Relaxed structures: Fdd2 Au2O3(010) on R-3c InF3(01-12)

3 cells of Au2O3(010) on 2 of InF3(01-12), with [10-3] along [20-2-1]; the film is strained by −0.4% and −3.6% in the plane and +1.7% along its normal. The learned potential PET-MAD placed the film on the substrate, for up to three pairs of terminations. DFT then relaxed up to 6 Å on each side of the interface, with the rest of the substrate held and the rest of the film rigid, and the same atoms of each slab alone.

The interface (42 Au, 60 F, 20 In and 63 O atoms), relaxed in r2SCAN+rVV10:
185
Lattice="5.0827 5.7461 0 -5.0827 5.7461 0 0 0 56" pbc="T T F"
F -3.433 5.462 7.396
F 1.65 5.462 7.396
F -1.533 3.515 8.568
F -1.533 9.261 8.568
F -0.817 6.422 8.657
F 4.266 6.422 8.657
In -2.54 5.303 9.12
In 2.543 5.303 9.12
In -0.031 2.406 9.368
In -0.031 8.152 9.368
F 0.923 4.131 9.847
F -3.377 7.158 9.775
F 1.706 7.158 9.775
F 0.923 9.877 9.847
F -1.833 5.039 11.087
F 3.249 5.039 11.087
F -0.889 2.148 11.211
F -0.889 7.894 11.211
F -4.21 5.84 12.446
F 0.872 5.84 12.446
F 1.653 2.967 12.45
F 1.653 8.713 12.45
In 0 1.875 13.051
In -2.541 4.748 13.051
In 2.541 4.748 13.051
In 0 7.622 13.051
F -0.868 3.668 13.651
F -1.673 6.541 13.651
F 3.409 6.541 13.651
F -0.868 9.414 13.651
F 0.805 1.563 14.943
F -3.347 4.436 14.943
F 1.736 4.436 14.943
F 0.805 7.309 14.943
F -1.673 2.33 16.235
F -0.868 5.204 16.235
F 4.215 5.204 16.235
F -1.673 8.077 16.235
In 0 1.25 16.835
In -2.541 4.123 16.835
In 2.541 4.123 16.835
In 0 6.996 16.835
F 0.868 3.043 17.435
F -3.409 5.916 17.435
F 1.673 5.916 17.435
F 0.868 8.789 17.435
F -0.806 0.938 18.727
F -1.736 3.811 18.727
F 3.347 3.811 18.727
F -0.806 6.684 18.727
F 0.868 4.579 20.02
F -3.409 7.452 20.02
F 1.673 7.452 20.02
F 0.868 10.325 20.02
In -0.014 0.618 20.644
In -2.533 3.5 20.564
In 2.546 3.494 20.577
In 0.024 6.366 20.676
F 3.328 5.324 21.126
F -0.863 2.433 21.234
F -1.661 5.274 21.222
F -0.858 8.183 21.178
F 1.66 3.297 22.434
F 1.884 8.794 22.445
F -4.688 6.003 22.616
F 0.762 6.154 22.639
F -1.571 7.059 23.643
F -0.545 4.23 24.011
F -1.006 9.748 24.004
In -2.215 3.027 24.231
In 2.358 2.929 24.306
F -3.138 4.944 24.376
F 3.397 6.79 24.544
In 0.005 6.173 24.636
F 0.674 1.844 24.652
In 0.056 11.342 24.745
F 1.007 7.991 24.824
F 1.776 4.833 25.142
F -2.174 7.677 26.042
F -2.042 3.71 26.155
O 0.167 6.307 26.77
O 0.242 10.444 26.771
O 0.29 2.693 27.044
Au 1.531 4.972 27.342
Au -3.462 7.067 27.519
Au 1.599 8.988 27.474
O 2.976 3.799 27.9
O -2.16 5.676 28.002
O 2.902 7.665 28.077
Au 4.296 5.099 28.466
Au -0.757 6.913 28.493
Au -0.75 3.148 28.624
O 0.545 8.389 29.034
O 0.579 0.724 29.07
O 0.629 4.569 29.108
O 3.173 5.471 30.128
O -1.898 7.383 30.126
O -1.957 3.596 30.2
Au 1.801 4.056 30.644
Au -3.29 5.961 30.626
Au 1.769 7.89 30.63
O 0.432 6.594 31.22
O 0.44 10.438 31.226
O 0.446 2.783 31.252
Au -0.922 4.049 31.84
Au 4.168 5.964 31.81
Au -0.916 7.871 31.812
O 2.791 3.561 32.294
O -2.291 5.476 32.294
O 2.791 7.391 32.294
O 0.251 0.684 33.411
O 0.251 4.515 33.411
O 0.251 8.345 33.411
Au 1.632 3.087 33.89
Au -3.451 5.003 33.89
Au 1.632 6.918 33.89
O -2.103 3.718 34.49
O 2.979 5.634 34.49
O -2.103 7.549 34.49
Au -0.75 1.168 35.089
Au -0.75 4.998 35.089
Au -0.75 8.829 35.089
O 0.624 2.616 35.566
O 0.624 6.447 35.566
O 0.624 10.277 35.566
O -1.918 5.491 36.678
O 3.165 7.407 36.678
O -1.918 9.322 36.678
Au 1.792 2.129 37.157
Au -3.29 4.044 37.157
Au 1.792 5.96 37.157
O 0.438 0.852 37.753
O 0.438 4.682 37.753
O 0.438 8.513 37.753
Au -0.908 2.135 38.355
Au -0.908 5.966 38.355
Au -0.908 9.797 38.355
O -2.291 3.561 38.836
O 2.791 5.476 38.836
O -2.291 7.391 38.836
O 0.251 2.599 39.953
O 0.251 6.43 39.953
O 0.251 10.261 39.953
Au 1.632 5.003 40.432
Au -3.451 6.918 40.432
Au 1.632 8.834 40.432
O 2.979 3.718 41.032
O -2.103 5.634 41.032
O 2.979 7.549 41.032
Au -0.75 3.083 41.631
Au 4.333 4.999 41.631
Au -0.75 6.914 41.631
O 0.624 4.531 42.108
O -4.459 6.447 42.108
O 0.624 8.362 42.108
O -1.918 3.576 43.22
O 3.165 5.491 43.22
O -1.918 7.407 43.22
Au 1.795 4.06 43.706
Au -3.287 5.975 43.706
Au 1.795 7.891 43.706
O 0.438 2.785 44.285
O 0.438 6.616 44.285
O 0.438 10.447 44.285
Au -0.905 4.077 44.889
Au 4.178 5.992 44.889
Au -0.905 7.907 44.889
O 2.813 3.6 45.377
O -2.269 5.515 45.377
O 2.813 7.43 45.377
O 0.272 0.82 46.395
O 0.272 4.651 46.395
O 0.272 8.481 46.395
Au 1.613 3.286 47.033
Au -3.47 5.202 47.033
Au 1.613 7.117 47.033
O -2.097 4.007 47.792
O 2.986 5.923 47.792
O -2.097 7.838 47.792
Au -0.76 1.574 48.104
Au -0.76 5.404 48.104
Au -0.76 9.235 48.104
O 0.46 3.024 48.594
O 0.46 6.854 48.594
O 0.459 10.685 48.594

The strained slab of Fdd2 Au2O3(010) alone (42 Au and 63 O atoms), relaxed in r2SCAN+rVV10:
105
Lattice="5.0827 5.7461 0 -5.0827 5.7461 0 0 0 35.84" pbc="T T F"
O 0.394 2.967 7.111
O 0.394 6.797 7.111
O 0.394 10.628 7.111
Au 1.647 5.354 7.59
Au -3.435 7.27 7.59
Au 1.648 9.185 7.59
O 2.966 3.957 8.01
O -2.117 5.873 8.01
O 2.966 7.788 8.01
Au -0.724 3.265 8.667
Au 4.359 5.181 8.667
Au -0.724 7.096 8.667
O 0.579 0.812 9.29
O 0.579 4.643 9.29
O 0.579 8.474 9.29
O -1.933 3.595 10.306
O 3.149 5.51 10.306
O -1.933 7.426 10.306
Au 1.778 4.09 10.799
Au -3.304 6.006 10.799
Au 1.778 7.921 10.799
O 0.437 2.805 11.402
O 0.437 6.635 11.402
O 0.437 10.466 11.402
Au -0.93 4.068 11.98
Au 4.153 5.983 11.98
Au -0.93 7.899 11.98
O 2.783 3.576 12.456
O -2.3 5.492 12.456
O 2.783 7.407 12.456
O 0.243 0.699 13.572
O 0.243 4.53 13.572
O 0.243 8.361 13.572
Au 1.623 3.103 14.052
Au -3.459 5.018 14.052
Au 1.623 6.934 14.052
O -2.112 3.734 14.651
O 2.971 5.649 14.651
O -2.112 7.565 14.651
Au -0.759 1.183 15.251
Au -0.759 5.014 15.251
Au -0.759 8.845 15.251
O 0.615 2.631 15.728
O 0.615 6.462 15.728
O 0.615 10.293 15.728
O 3.156 3.591 16.84
O -1.926 5.507 16.84
O 3.156 7.422 16.84
Au 1.784 2.144 17.319
Au -3.299 4.06 17.319
Au 1.784 5.975 17.319
O 0.43 0.867 17.915
O 0.43 4.698 17.915
O 0.43 8.528 17.915
Au -0.917 2.151 18.516
Au -0.917 5.982 18.516
Au -0.917 9.812 18.516
O -2.3 3.576 18.998
O 2.783 5.492 18.998
O -2.3 7.407 18.998
O 0.243 2.615 20.114
O 0.243 6.446 20.114
O 0.243 10.276 20.114
Au 1.623 5.018 20.594
Au -3.459 6.934 20.594
Au 1.623 8.849 20.594
O 2.971 3.734 21.193
O -2.112 5.649 21.193
O 2.971 7.564 21.193
Au -0.759 3.099 21.793
Au 4.324 5.014 21.793
Au -0.759 6.929 21.793
O 0.615 0.716 22.27
O 0.615 4.547 22.27
O 0.615 8.377 22.27
O -1.926 3.591 23.382
O 3.156 5.507 23.382
O -1.926 7.422 23.382
Au 1.787 4.075 23.867
Au -3.296 5.991 23.867
Au 1.787 7.906 23.867
O 0.43 2.801 24.446
O 0.43 6.632 24.446
O 0.43 10.462 24.446
Au -0.914 4.092 25.051
Au 4.169 6.008 25.051
Au -0.914 7.923 25.051
O 2.804 3.615 25.538
O -2.278 5.53 25.538
O 2.804 7.446 25.538
O 0.264 0.835 26.557
O 0.264 4.666 26.557
O 0.264 8.497 26.557
Au 1.604 3.302 27.195
Au -3.479 5.217 27.195
Au 1.604 7.133 27.195
O -2.105 4.022 27.953
O 2.977 5.938 27.953
O -2.105 7.853 27.953
Au -0.768 1.589 28.266
Au -0.768 5.42 28.266
Au -0.768 9.251 28.266
O 0.451 3.039 28.756
O 0.451 6.87 28.756
O 0.451 10.701 28.756
